Relaxed surfaces of ScAlO3 (R3c)

Miller indices refer to the conventional cell with roughly a = 5.1 Å, c = 13.1 Å. A slab's termination, or an adsorbate's site, needn't be the most stable one. Unless it was free, the lattice is the bulk crystal's, which may come from another functional.

A (0001) slab (6 Al, 18 O and 6 Sc atoms), relaxed in r2SCAN with the first 10 atoms held:
30
Lattice="5.0681 0 0 -2.534 4.3891 0 0 0 27.3998" pbc="T T F"
Al 0 2.926 11.836
O -0.564 1.402 12.767
O 1.602 3.2 12.767
O -1.038 4.176 12.767
Sc 2.534 1.463 13.37
Al 0 0 14.03
O 3.466 0.274 14.96
O 1.038 1.25 14.96
O 3.098 2.865 14.96
Sc 0 2.926 15.563
Al 0 0 8.074
O 1.668 0.198 8.245
O 4.063 1.345 8.245
O 1.871 2.846 8.245
Sc 0 2.926 9.029
Al 2.534 1.463 9.46
O 0.926 1.685 10.474
O -1.538 2.745 10.474
O 0.612 4.348 10.474
Sc 0 0 11.303
Al 2.534 1.463 16.274
O -0.928 1.707 17.134
O 1.52 2.732 17.134
O -0.591 4.339 17.134
Sc 0 0 18.082
Al 0 2.926 18.415
O 0.618 1.49 19.327
O -1.553 3.109 19.327
O 0.935 4.179 19.327
Sc 2.534 1.463 19.471
